Relaxed crystal structures

Ca2MgGa2 (P4/mbm), relaxed in r2SCAN:
{"group": "P4/mbm", "cell": {"a": 7.406, "c": 4.622}, "sites": [["Ca", "4g", 0.1726, 0.6726, 0], ["Mg", "2b", 0, 0, 0.5], ["Ga", "4h", 0.3765, 0.8765, 0.5]]}

Ca2MgZn2 (P4/mbm), relaxed in r2SCAN:
{"group": "P4/mbm", "cell": {"a": 7.641, "c": 4.342}, "sites": [["Ca", "4g", 0.176, 0.676, 0], ["Mg", "2b", 0, 0, 0.5], ["Zn", "4h", 0.381, 0.881, 0.5]]}

Ba2MgZn2 (P4/mbm), relaxed in PBEsol:
{"group": "P4/mbm", "cell": {"a": 7.925, "c": 4.934}, "sites": [["Ba", "4g", 0.1873, 0.6873, 0], ["Mg", "2b", 0, 0, 0.5], ["Zn", "4h", 0.3871, 0.8871, 0.5]]}

Ba3Mg2 (P4/mbm), relaxed in PBEsol:
{"group": "P4/mbm", "cell": {"a": 9.758, "c": 4.732}, "sites": [["Ba", "4g", 0.1697, 0.6697, 0], ["Ba", "2b", 0, 0, 0.5], ["Mg", "4h", 0.3807, 0.8807, 0.5]]}

La2MgGa2 (P4/mbm), relaxed in PBEsol:
{"group": "P4/mbm", "cell": {"a": 7.53, "c": 4.568}, "sites": [["La", "4g", 0.173, 0.673, 0], ["Mg", "2b", 0, 0, 0.5], ["Ga", "4h", 0.3756, 0.8756, 0.5]]}
